Relaxed point defects in MoO3 (Pnma)

Each is one defect in a periodic cell, named by the atoms that it adds and removes. Nearby atoms may have rearranged, and its site needn't be the most stable one. Unless it was free, the lattice is the bulk crystal's, which may come from another functional.

One interstitial Al atom (AlMo32O96, charge +2, atomic moments summing to 0.9 μB), loosely relaxed in r2SCAN+rVV10:
129
Lattice="0 7.3546 -7.8132 0 -7.3546 -7.8132 -13.7656 0 0" pbc="T T T"
Mo -5.366 0.886 -13.976
O -1.269 -0.914 -13.759
O -3.71 0.919 -13.792
O -5.899 -0.929 -13.652
O -9.943 -0.844 -13.577
O -12.646 0.915 -13.612
O -7.663 0.93 -13.642
Mo -8.289 -0.92 -13.375
Mo -1.49 -0.922 -12.028
Mo -1.499 2.758 -12.013
O -3.143 -0.92 -11.855
O -5.593 -2.764 -11.778
O -5.599 0.945 -11.786
O -3.15 2.757 -11.829
O -0.955 -2.757 -11.722
O -12.896 -0.91 -11.709
O -0.948 0.918 -11.71
O -12.911 2.758 -11.706
O -10.706 -2.748 -11.562
O -8.096 -0.881 -11.632
O -10.738 0.947 -11.619
O -8.086 2.76 -11.63
Mo -12.364 -2.757 -11.413
Mo -12.385 0.921 -11.375
Mo -5.356 -2.735 -10.058
Mo -5.382 0.932 -10.06
Mo -5.382 4.584 -10.059
Mo -8.14 -4.596 -9.859
O -3.699 -2.763 -9.895
O -3.727 0.948 -9.888
O -3.727 4.568 -9.887
O -5.936 -4.597 -9.757
O -1.305 -4.594 -9.831
O -7.693 -2.733 -9.779
O -5.89 -0.906 -9.764
O -1.279 -0.915 -9.827
O -1.246 2.761 -9.827
O -12.625 -2.772 -9.692
O -7.764 0.927 -9.724
O -9.96 2.758 -9.654
O -5.958 2.758 -9.75
O -7.764 4.59 -9.72
O -9.876 -4.595 -9.637
O -9.948 -0.963 -9.586
O -12.554 0.914 -9.647
O -12.555 4.602 -9.648
Mo -8.286 -0.918 -9.467
Mo -8.307 2.758 -9.498
Mo -1.532 -4.596 -8.114
Mo -1.537 -0.879 -8.111
Mo -1.498 2.759 -8.107
Mo -1.537 6.395 -8.111
O -3.19 -0.892 -7.961
O -3.152 2.759 -7.96
O -3.19 6.406 -7.96
O -5.576 -6.452 -7.885
O -3.185 -4.595 -7.935
O -5.576 -2.742 -7.886
O -5.631 0.93 -7.869
O -5.632 4.586 -7.87
O -0.946 -6.452 -7.809
O -13.052 -4.596 -7.79
Al -9.917 -4.597 -7.754
O -8.157 -4.598 -7.84
O -0.945 -2.74 -7.806
O -12.849 -0.934 -7.816
O -0.946 0.919 -7.804
O -12.855 2.759 -7.791
O -0.946 4.597 -7.8
O -12.85 6.45 -7.817
O -10.838 -6.129 -7.724
O -10.837 -3.065 -7.724
O -8.041 -0.944 -7.728
O -8.115 2.756 -7.708
O -8.041 6.464 -7.728
O -10.666 0.94 -7.643
O -10.666 4.576 -7.643
Mo -12.55 -6.453 -7.507
Mo -12.549 -2.74 -7.506
Mo -12.322 0.939 -7.498
Mo -12.322 4.577 -7.497
Mo -5.365 -2.725 -6.163
Mo -5.386 0.936 -6.148
Mo -5.386 4.58 -6.149
O -3.71 -2.757 -5.98
O -3.728 0.947 -6.001
O -3.728 4.569 -6.002
O -9.792 -4.597 -5.894
O -5.952 -4.596 -5.886
O -1.3 -4.599 -5.931
O -1.269 -0.919 -5.946
O -1.252 2.756 -5.946
O -12.645 -2.752 -5.798
O -7.664 -2.768 -5.831
O -9.943 -0.994 -5.762
O -5.899 -0.911 -5.839
O -12.575 0.899 -5.782
O -7.786 0.9 -5.805
Mo -8.355 2.758 -5.785
O -5.956 2.758 -5.844
O -12.574 4.619 -5.782
O -7.787 4.617 -5.809
O -10.006 2.758 -5.712
Mo -8.289 -0.918 -5.561
Mo -8.073 -4.596 -5.54
Mo -1.49 -0.915 -4.215
Mo -1.488 2.758 -4.222
O -3.143 2.757 -4.059
O -5.599 -2.784 -3.972
O -3.143 -0.916 -4.043
O -5.593 0.925 -3.966
O -0.949 -2.755 -3.901
O -12.896 -0.927 -3.896
O -0.954 0.92 -3.905
O -12.884 2.758 -3.924
O -10.738 -2.784 -3.805
O -8.097 -0.961 -3.818
O -8.075 2.76 -3.845
O -10.706 0.91 -3.747
Mo -12.385 -2.759 -3.563
Mo -12.364 0.92 -3.599
Mo -5.356 0.897 -2.245
O -3.699 0.925 -2.083
O -5.89 -0.932 -1.952
O -1.279 -0.928 -2.014
O -7.694 0.895 -1.97
O -12.625 0.935 -1.878
O -9.948 -0.874 -1.771
Mo -8.287 -0.919 -1.653

One interstitial Al atom (AlMo32O96, charge +3), loosely relaxed in HSE06:
129
Lattice="0 7.3546 -7.8132 0 -7.3546 -7.8132 -13.7656 0 0" pbc="T T T"
Mo -5.419 0.881 -14.002
O -1.244 -0.909 -13.765
O -3.789 0.918 -13.819
O -5.944 -0.934 -13.674
O -9.89 -0.831 -13.564
O -12.639 0.916 -13.617
O -7.697 0.934 -13.626
Mo -8.264 -0.918 -13.345
Mo -1.443 -0.921 -12.057
Mo -1.453 2.758 -12.039
O -3.075 -0.921 -11.875
O -5.619 -2.767 -11.787
O -5.634 0.946 -11.794
O -3.084 2.759 -11.846
O -0.926 -2.755 -11.744
O -12.896 -0.907 -11.689
O -0.92 0.918 -11.727
O -12.915 2.758 -11.682
O -10.755 -2.752 -11.553
O -8.094 -0.918 -11.643
O -10.786 0.953 -11.6
O -8.102 2.763 -11.594
Mo -12.394 -2.757 -11.388
Mo -12.412 0.922 -11.342
Mo -5.391 -2.734 -10.089
Mo -5.419 0.933 -10.09
Mo -5.419 4.583 -10.09
O -3.759 -2.757 -9.926
O -3.788 0.941 -9.92
O -3.788 4.575 -9.923
O -5.971 -4.597 -9.769
O -1.279 -4.593 -9.832
O -7.725 -2.762 -9.795
O -5.933 -0.911 -9.79
O -1.257 -0.915 -9.828
O -5.98 2.758 -9.763
O -1.226 2.762 -9.828
Mo -8.133 -4.597 -9.717
O -12.62 -2.771 -9.691
O -7.78 0.929 -9.729
O -7.779 4.588 -9.721
O -9.851 -4.597 -9.635
O -9.895 -0.949 -9.578
O -12.546 0.911 -9.636
O -9.895 2.76 -9.589
O -12.548 4.606 -9.638
Mo -8.259 -0.905 -9.437
Mo -8.268 2.758 -9.387
Mo -1.479 -4.595 -8.139
Mo -1.49 -0.876 -8.135
Mo -1.455 2.759 -8.131
Mo -1.491 6.393 -8.135
O -3.124 -0.895 -7.981
O -3.089 2.756 -7.981
O -3.124 6.414 -7.98
O -5.621 -6.449 -7.891
O -8.165 -4.599 -7.859
O -3.114 -4.598 -7.95
O -5.617 -2.746 -7.892
O -5.643 0.925 -7.881
O -5.64 4.591 -7.882
O -0.903 -6.451 -7.825
O -13.043 -4.596 -7.767
O -0.903 -2.74 -7.819
O -12.845 -0.944 -7.795
O -0.919 0.919 -7.823
O -12.849 2.76 -7.77
O -0.922 4.599 -7.817
O -12.848 6.461 -7.796
O -10.859 -6.121 -7.72
Al -9.964 -4.598 -7.722
O -10.859 -3.073 -7.72
O -8.034 -0.958 -7.739
O -8.084 2.753 -7.67
O -8.036 6.482 -7.738
O -10.707 0.929 -7.617
O -10.707 4.59 -7.62
Mo -12.562 -6.456 -7.483
Mo -12.56 -2.735 -7.483
Mo -12.344 0.941 -7.472
Mo -12.344 4.578 -7.473
Mo -5.419 -2.721 -6.19
Mo -5.411 0.937 -6.183
Mo -5.411 4.579 -6.183
O -3.789 -2.758 -6.003
O -1.243 -0.922 -5.952
O -3.779 0.939 -6.032
O -1.234 2.755 -5.953
O -3.779 4.576 -6.028
O -9.747 -4.597 -5.889
O -6.016 -4.597 -5.896
O -1.275 -4.6 -5.932
O -5.943 -0.906 -5.862
O -5.961 2.758 -5.863
O -12.637 -2.752 -5.804
O -7.697 -2.773 -5.821
O -9.889 -1.007 -5.753
O -12.576 0.898 -5.781
O -7.804 0.93 -5.837
O -12.574 4.622 -5.781
O -7.805 4.586 -5.846
O -9.93 2.758 -5.688
Mo -8.298 2.759 -5.61
Mo -8.067 -4.596 -5.457
Mo -8.263 -0.922 -5.532
Mo -1.44 2.758 -4.252
Mo -1.443 -0.916 -4.244
O -3.075 -0.922 -4.063
O -3.073 2.759 -4.076
O -5.638 -2.785 -3.98
O -5.615 0.927 -3.975
O -0.918 -2.755 -3.92
O -12.896 -0.929 -3.877
O -0.928 0.918 -3.926
O -12.891 2.758 -3.91
O -10.787 -2.791 -3.789
O -8.095 -0.927 -3.83
O -8.055 2.762 -3.831
O -10.754 0.915 -3.742
Mo -12.393 0.92 -3.575
Mo -12.413 -2.759 -3.53
Mo -5.391 0.894 -2.277
O -3.759 0.918 -2.109
O -5.933 -0.928 -1.978
O -1.258 -0.93 -2.015
O -7.725 0.923 -1.989
O -12.618 0.936 -1.878
O -9.895 -0.891 -1.766
Mo -8.259 -0.933 -1.623

One interstitial Al atom (AlMo32O96, charge +2, atomic moments summing to 0.9 μB), loosely relaxed in HSE06:
129
Lattice="0 7.3546 -7.8132 0 -7.3546 -7.8132 -13.7656 0 0" pbc="T T T"
Mo -5.41 0.886 -14.002
O -1.248 -0.909 -13.762
O -3.776 0.921 -13.807
O -5.92 -0.926 -13.663
O -9.885 -0.84 -13.565
O -12.641 0.917 -13.616
O -7.666 0.935 -13.633
Mo -8.255 -0.922 -13.336
Mo -1.448 -0.921 -12.053
Mo -1.457 2.758 -12.036
O -3.079 -0.924 -11.869
O -5.617 -2.767 -11.777
O -5.615 0.952 -11.787
O -3.086 2.759 -11.841
O -0.931 -2.756 -11.744
O -12.903 -0.907 -11.692
O -0.926 0.918 -11.723
O -12.915 2.758 -11.684
O -8.096 -0.879 -11.624
O -10.789 0.945 -11.6
O -8.081 2.763 -11.644
O -10.758 -2.742 -11.549
Mo -12.394 -2.757 -11.39
Mo -12.413 0.92 -11.347
Mo -5.4 -2.736 -10.079
Mo -5.418 0.933 -10.085
Mo -5.418 4.583 -10.085
O -3.763 -2.768 -9.913
O -3.784 0.949 -9.901
O -3.784 4.567 -9.905
Mo -8.141 -4.596 -9.842
O -5.968 -4.597 -9.766
O -1.286 -4.592 -9.833
O -7.699 -2.733 -9.771
O -5.91 -0.904 -9.785
O -1.259 -0.917 -9.827
O -5.976 2.758 -9.761
O -1.229 2.763 -9.825
O -12.627 -2.772 -9.693
O -7.762 0.931 -9.726
O -7.762 4.587 -9.719
O -9.859 -4.596 -9.635
O -9.895 -0.961 -9.565
O -12.556 0.911 -9.64
O -9.896 2.758 -9.649
O -12.557 4.605 -9.642
Mo -8.255 -0.917 -9.434
Mo -8.268 2.758 -9.448
Mo -1.482 -4.595 -8.138
Mo -1.491 -0.88 -8.132
Mo -1.456 2.759 -8.127
Mo -1.492 6.397 -8.132
O -3.123 -0.894 -7.975
O -3.088 2.757 -7.971
O -3.123 6.413 -7.975
O -5.597 -6.458 -7.888
O -8.159 -4.599 -7.853
O -3.114 -4.599 -7.942
O -5.593 -2.736 -7.889
O -5.65 0.927 -7.873
O -5.647 4.589 -7.875
O -0.909 -6.45 -7.824
O -13.052 -4.595 -7.769
Al -9.91 -4.597 -7.75
O -0.91 -2.741 -7.817
O -12.849 -0.945 -7.797
O -0.922 0.918 -7.82
O -12.855 2.76 -7.772
O -0.925 4.6 -7.813
O -12.85 6.461 -7.797
O -10.868 -6.108 -7.719
O -10.867 -3.086 -7.72
O -8.025 -0.941 -7.732
O -8.117 2.754 -7.707
O -8.026 6.465 -7.732
O -10.714 0.935 -7.632
O -10.713 4.584 -7.634
Mo -12.555 -6.451 -7.484
Mo -12.554 -2.741 -7.484
Mo -12.348 0.938 -7.477
Mo -12.347 4.58 -7.477
Mo -5.409 -2.726 -6.189
Mo -5.432 0.936 -6.174
Mo -5.433 4.58 -6.174
O -3.776 -2.761 -5.99
O -3.796 0.947 -6.017
O -1.234 2.754 -5.951
O -3.797 4.569 -6.013
O -9.761 -4.597 -5.898
O -5.985 -4.597 -5.907
O -1.276 -4.601 -5.929
O -5.92 -0.913 -5.851
O -1.248 -0.92 -5.949
O -5.981 2.758 -5.863
O -12.639 -2.754 -5.802
O -7.666 -2.773 -5.828
O -9.884 -0.997 -5.754
O -12.575 0.896 -5.783
O -7.776 0.883 -5.795
O -12.573 4.623 -5.784
O -7.776 4.634 -5.802
O -9.977 2.759 -5.692
Mo -8.347 2.759 -5.74
Mo -8.065 -4.596 -5.523
Mo -8.254 -0.917 -5.523
Mo -1.448 -0.916 -4.24
Mo -1.446 2.758 -4.248
O -3.079 -0.919 -4.056
O -3.078 2.76 -4.077
O -5.619 -2.79 -3.974
O -5.613 0.928 -3.965
O -0.924 -2.755 -3.918
O -12.902 -0.929 -3.879
O -0.934 0.919 -3.924
O -12.891 2.758 -3.912
O -10.79 -2.784 -3.788
O -8.096 -0.967 -3.811
O -8.081 2.762 -3.801
O -10.757 0.906 -3.739
Mo -12.393 0.92 -3.578
Mo -12.414 -2.758 -3.535
Mo -5.4 0.897 -2.266
O -3.764 0.929 -2.096
O -5.911 -0.934 -1.973
O -1.26 -0.93 -2.014
O -7.7 0.895 -1.966
O -12.625 0.936 -1.88
O -9.895 -0.878 -1.753
Mo -8.255 -0.92 -1.621

One interstitial Al atom (AlMo32O96, charge +1), loosely relaxed in HSE06:
129
Lattice="0 7.3546 -7.8132 0 -7.3546 -7.8132 -13.7656 0 0" pbc="T T T"
O -5.959 -0.95 -13.754
O -1.215 -0.923 -13.735
O -3.746 0.807 -13.716
O -7.817 0.929 -13.679
Mo -5.377 0.819 -13.63
O -12.559 0.928 -13.594
O -9.967 -0.917 -13.548
Mo -8.333 -0.91 -13.407
Mo -1.405 -0.923 -12.033
Mo -1.413 2.758 -12.034
O -3.051 2.759 -11.853
O -5.645 -2.796 -11.796
O -3.039 -0.942 -11.843
O -5.635 0.91 -11.83
O -0.891 -2.76 -11.722
O -12.861 -0.919 -11.705
O -8.098 -0.919 -11.706
O -0.902 0.919 -11.722
O -12.877 2.758 -11.698
O -8.164 2.759 -11.669
O -10.723 -2.785 -11.573
O -10.722 0.94 -11.581
Mo -12.362 -2.758 -11.39
Mo -12.357 0.923 -11.391
Mo -5.422 -2.688 -10.06
O -3.792 -2.675 -9.915
Mo -5.414 0.944 -9.873
O -3.785 0.934 -9.89
O -5.95 2.758 -9.87
Mo -5.414 4.571 -9.863
O -3.785 4.581 -9.891
O -1.243 -4.592 -9.815
O -7.859 -2.779 -9.843
O -5.986 -0.936 -9.828
O -1.212 -0.922 -9.828
O -7.808 0.925 -9.783
O -1.211 2.762 -9.836
O -7.808 4.59 -9.778
Mo -8.41 -4.597 -9.67
O -5.955 -4.598 -9.697
O -12.561 -2.753 -9.69
O -9.96 -0.901 -9.661
O -12.548 0.915 -9.689
O -12.549 4.602 -9.689
O -10.038 -4.596 -9.593
O -9.966 2.758 -9.614
Mo -8.327 -0.912 -9.5
Mo -8.334 2.758 -9.479
Mo -1.445 -4.596 -8.117
Mo -1.415 -0.917 -8.127
Mo -1.404 2.759 -8.134
Mo -1.414 6.433 -8.127
O -3.041 2.755 -7.952
O -7.941 -4.598 -7.89
O -3.089 -4.598 -7.933
O -3.05 -0.892 -7.946
O -5.626 0.936 -7.928
O -5.622 4.578 -7.925
O -3.05 6.412 -7.946
O -0.92 -6.431 -7.814
O -5.657 -6.294 -7.833
O -12.887 -4.596 -7.801
Al -6.115 -4.596 -7.839
O -5.656 -2.9 -7.836
O -0.922 -2.76 -7.807
O -12.88 -0.922 -7.79
O -8.114 -0.938 -7.796
O -0.892 0.924 -7.821
O -12.862 2.759 -7.796
O -8.097 2.756 -7.768
O -0.894 4.593 -7.815
O -12.88 6.438 -7.79
O -8.114 6.454 -7.794
O -10.736 -6.44 -7.674
O -10.736 -2.751 -7.675
O -10.724 0.905 -7.67
O -10.724 4.612 -7.671
Mo -12.372 -6.432 -7.483
Mo -12.371 -2.76 -7.482
Mo -12.36 0.917 -7.483
Mo -12.36 4.6 -7.483
Mo -5.432 0.947 -6.133
Mo -5.43 4.567 -6.125
O -5.967 -4.597 -5.987
O -3.805 0.947 -5.999
O -5.993 2.756 -5.954
O -3.802 4.568 -5.994
O -1.225 -4.6 -5.924
O -7.817 -2.768 -5.869
O -3.749 -2.647 -5.9
O -5.962 -0.89 -5.942
O -1.215 -0.907 -5.922
O -7.814 0.929 -5.886
O -1.225 2.755 -5.922
O -7.813 4.585 -5.889
O -9.96 -4.596 -5.793
O -12.558 -2.765 -5.78
Mo -5.38 -2.659 -5.812
O -12.551 0.925 -5.781
O -9.954 2.759 -5.782
O -12.55 4.593 -5.78
O -9.967 -0.923 -5.735
Mo -8.338 -4.597 -5.557
Mo -8.333 -0.929 -5.593
Mo -8.327 2.758 -5.623
Mo -1.405 -0.914 -4.22
Mo -1.411 2.758 -4.221
O -5.637 -2.748 -4.016
O -3.039 -0.9 -4.029
O -5.643 0.954 -3.985
O -3.047 2.759 -4.025
O -0.901 -2.756 -3.915
O -12.861 -0.918 -3.892
O -8.099 -0.923 -3.892
O -0.892 0.923 -3.902
O -12.88 2.758 -3.882
O -8.146 2.757 -3.867
O -10.722 -2.779 -3.768
O -10.723 0.947 -3.76
Mo -12.357 -2.76 -3.578
Mo -12.361 0.92 -3.577
Mo -5.423 0.848 -2.251
O -3.793 0.837 -2.102
O -5.986 -0.904 -2.011
O -1.212 -0.923 -2.015
O -7.858 0.94 -2.031
O -12.56 0.916 -1.876
O -9.959 -0.935 -1.847
Mo -8.327 -0.926 -1.685

One interstitial Al atom (AlMo32O96, atomic moments summing to 0.9 μB), loosely relaxed in HSE06:
129
Lattice="0 7.3546 -7.8132 0 -7.3546 -7.8132 -13.7656 0 0" pbc="T T T"
O -5.939 -0.938 -13.752
O -1.216 -0.923 -13.737
O -3.743 0.823 -13.716
O -7.797 0.927 -13.682
Mo -5.379 0.831 -13.631
O -12.559 0.926 -13.598
O -9.966 -0.924 -13.541
Mo -8.328 -0.914 -13.393
Mo -1.408 -0.922 -12.033
Mo -1.412 2.758 -12.035
O -3.047 2.759 -11.851
O -5.646 -2.79 -11.783
O -3.041 -0.941 -11.843
O -5.621 0.915 -11.827
O -0.896 -2.759 -11.724
O -12.866 -0.918 -11.709
O -8.103 -0.88 -11.683
O -0.904 0.919 -11.723
O -12.878 2.758 -11.704
O -8.16 2.758 -11.713
O -10.727 -2.768 -11.58
O -10.722 0.94 -11.584
Mo -12.362 -2.756 -11.395
Mo -12.354 0.922 -11.398
Mo -5.432 -2.688 -10.044
O -3.797 -2.686 -9.902
Mo -5.413 0.944 -9.865
O -3.78 0.94 -9.879
O -5.941 2.758 -9.866
Mo -5.413 4.572 -9.855
O -3.779 4.575 -9.881
Mo -8.428 -4.597 -9.792
O -1.235 -4.592 -9.821
O -7.822 -2.729 -9.797
O -5.963 -0.927 -9.815
O -1.216 -0.922 -9.829
O -7.782 0.938 -9.774
O -1.211 2.762 -9.835
O -7.782 4.577 -9.77
O -5.965 -4.598 -9.708
O -12.561 -2.751 -9.693
O -9.957 -0.908 -9.652
O -12.551 0.916 -9.694
O -12.552 4.601 -9.694
O -10.054 -4.597 -9.649
O -9.955 2.757 -9.647
Mo -8.32 -0.921 -9.486
Mo -8.322 2.757 -9.505
Mo -1.437 -4.596 -8.121
Mo -1.416 -0.918 -8.127
Mo -1.406 2.759 -8.132
Mo -1.416 6.434 -8.127
O -7.963 -4.597 -7.891
O -3.076 -4.599 -7.936
O -3.049 -0.893 -7.941
O -5.624 0.942 -7.92
O -3.041 2.756 -7.948
O -5.62 4.573 -7.917
O -3.049 6.412 -7.942
O -0.918 -6.433 -7.817
O -5.645 -6.28 -7.831
O -12.88 -4.596 -7.805
Al -6.186 -4.596 -7.849
O -5.644 -2.913 -7.834
O -0.92 -2.759 -7.81
O -12.881 -0.921 -7.795
O -8.115 -0.907 -7.775
O -0.895 0.924 -7.821
O -12.866 2.759 -7.801
O -8.116 2.756 -7.77
O -0.897 4.594 -7.816
O -12.881 6.437 -7.795
O -8.115 6.424 -7.775
O -10.734 -6.448 -7.679
O -10.733 -2.744 -7.678
O -10.727 0.909 -7.678
O -10.726 4.609 -7.677
Mo -12.365 -6.433 -7.489
Mo -12.364 -2.759 -7.489
Mo -12.36 0.917 -7.489
Mo -12.359 4.6 -7.489
Mo -5.452 0.946 -6.119
Mo -5.45 4.569 -6.111
O -5.966 -4.596 -5.986
O -3.82 0.953 -5.981
O -3.818 4.563 -5.977
O -1.222 -4.601 -5.926
O -7.797 -2.766 -5.872
O -3.745 -2.664 -5.9
O -5.942 -0.902 -5.94
O -1.216 -0.907 -5.923
O -5.999 2.756 -5.95
O -1.226 2.754 -5.923
O -9.973 -4.596 -5.824
O -12.558 -2.763 -5.784
Mo -5.381 -2.672 -5.813
O -12.554 0.924 -5.785
O -7.788 0.89 -5.835
O -10.003 2.759 -5.788
O -12.554 4.593 -5.785
O -7.788 4.626 -5.839
O -9.966 -0.915 -5.727
Mo -8.373 2.758 -5.703
Mo -8.344 -4.597 -5.617
Mo -8.328 -0.925 -5.58
Mo -1.408 -0.915 -4.22
Mo -1.414 2.758 -4.219
O -5.623 -2.754 -4.013
O -3.041 -0.902 -4.029
O -5.645 0.948 -3.972
O -3.047 2.759 -4.023
O -0.903 -2.757 -3.916
O -8.103 -0.962 -3.87
O -12.866 -0.92 -3.896
O -0.897 0.922 -3.904
O -12.878 2.758 -3.886
O -10.723 -2.779 -3.772
O -10.727 0.93 -3.766
O -8.188 2.759 -3.834
Mo -12.355 -2.76 -3.585
Mo -12.361 0.918 -3.582
Mo -5.434 0.849 -2.235
O -3.799 0.849 -2.089
O -5.964 -0.913 -1.999
O -1.215 -0.924 -2.016
O -7.821 0.89 -1.987
O -12.56 0.914 -1.879
O -9.956 -0.929 -1.839
Mo -8.32 -0.917 -1.673

One interstitial B atom (BMo32O96, charge +3), loosely relaxed in r2SCAN+rVV10:
129
Lattice="0 7.3546 -7.8132 0 -7.3546 -7.8132 -13.7656 0 0" pbc="T T T"
Mo -5.414 0.877 -13.975
O -1.219 -0.907 -13.768
O -3.762 0.922 -13.806
O -7.752 0.942 -13.657
O -5.96 -0.927 -13.638
O -9.972 -0.82 -13.622
O -12.562 0.944 -13.645
Mo -8.328 -0.924 -13.368
Mo -1.442 -0.921 -12.036
Mo -1.458 2.759 -12.02
O -3.096 -0.924 -11.86
O -5.656 -2.791 -11.796
O -5.664 0.963 -11.8
O -3.111 2.757 -11.84
O -0.9 -2.76 -11.724
O -12.874 -0.897 -11.714
O -0.902 0.921 -11.715
O -12.863 2.759 -11.703
O -10.669 -2.645 -11.638
O -8.163 -0.918 -11.638
O -10.7 0.926 -11.615
O -8.138 2.764 -11.601
Mo -12.317 -2.743 -11.431
Mo -12.347 0.923 -11.363
Mo -5.419 -2.766 -10.071
Mo -5.433 0.92 -10.07
Mo -5.433 4.596 -10.069
O -9.986 -4.596 -10.029
O -3.765 -2.781 -9.914
O -3.779 0.924 -9.909
O -3.78 4.592 -9.91
O -1.258 -4.591 -9.838
O -7.822 -2.781 -9.758
O -5.974 -0.924 -9.797
O -1.217 -0.924 -9.832
O -1.2 2.764 -9.833
Mo -8.365 -4.597 -9.706
O -5.997 -4.598 -9.716
O -12.503 -2.763 -9.695
O -7.817 0.926 -9.743
O -6.001 2.757 -9.74
O -7.814 4.59 -9.733
O -12.503 0.915 -9.637
O -9.967 2.76 -9.621
O -12.503 4.603 -9.64
O -9.996 -0.939 -9.533
Mo -8.333 -0.912 -9.443
Mo -8.319 2.757 -9.391
Mo -1.459 -4.593 -8.119
Mo -1.481 -0.884 -8.116
Mo -1.44 2.761 -8.112
Mo -1.481 6.404 -8.117
O -3.134 -0.922 -7.979
O -3.095 2.76 -7.962
O -3.134 6.436 -7.98
O -5.646 -6.464 -7.883
O -3.112 -4.592 -7.922
O -5.643 -2.733 -7.884
O -5.659 0.896 -7.883
O -5.657 4.617 -7.883
O -0.839 -6.456 -7.815
O -13.035 -4.595 -7.829
O -8.665 -4.601 -7.818
O -0.836 -2.733 -7.809
O -12.682 -0.958 -7.819
O -0.891 0.909 -7.818
O -12.82 2.761 -7.791
O -0.89 4.612 -7.812
O -12.685 6.477 -7.824
O -10.76 -5.804 -7.692
O -10.758 -3.392 -7.695
O -8.045 -0.953 -7.733
O -8.136 2.751 -7.664
O -8.047 6.476 -7.731
O -10.607 1 -7.598
O -10.607 4.522 -7.601
Mo -12.46 -6.415 -7.532
Mo -12.457 -2.777 -7.533
Mo -12.265 0.943 -7.493
Mo -12.265 4.577 -7.495
B -10.043 -4.598 -7.309
Mo -5.413 -2.72 -6.162
Mo -5.403 0.928 -6.162
Mo -5.403 4.585 -6.163
O -3.761 -2.763 -5.991
O -1.219 -0.921 -5.954
O -3.748 0.917 -6.02
O -1.194 2.757 -5.954
O -3.748 4.598 -6.018
O -6.066 -4.599 -5.914
O -1.244 -4.599 -5.936
O -7.751 -2.782 -5.854
O -7.832 0.91 -5.858
O -5.95 2.757 -5.885
O -7.834 4.602 -5.866
O -9.882 -4.597 -5.838
O -12.559 -2.784 -5.833
O -9.971 -1.022 -5.812
O -5.958 -0.916 -5.826
O -12.564 0.896 -5.787
O -12.561 4.627 -5.788
Mo -8.328 -0.92 -5.555
O -9.988 2.757 -5.592
Mo -8.331 2.756 -5.588
Mo -8.112 -4.597 -5.47
Mo -1.442 -0.912 -4.222
Mo -1.442 2.759 -4.233
O -3.097 2.757 -4.087
O -5.666 -2.804 -3.986
O -3.096 -0.911 -4.047
O -5.654 0.949 -3.983
O -0.902 -2.756 -3.91
O -12.874 -0.938 -3.904
O -0.899 0.925 -3.905
O -12.8 2.759 -3.921
O -7.946 2.76 -3.861
O -10.7 -2.764 -3.804
O -8.164 -0.93 -3.825
O -10.668 0.807 -3.828
Mo -12.348 -2.759 -3.553
Mo -12.316 0.906 -3.618
Mo -5.419 0.927 -2.258
O -3.765 0.943 -2.099
O -5.974 -0.915 -1.983
O -1.217 -0.919 -2.02
O -7.824 0.942 -1.951
O -12.498 0.929 -1.883
O -9.996 -0.903 -1.721
Mo -8.333 -0.927 -1.629
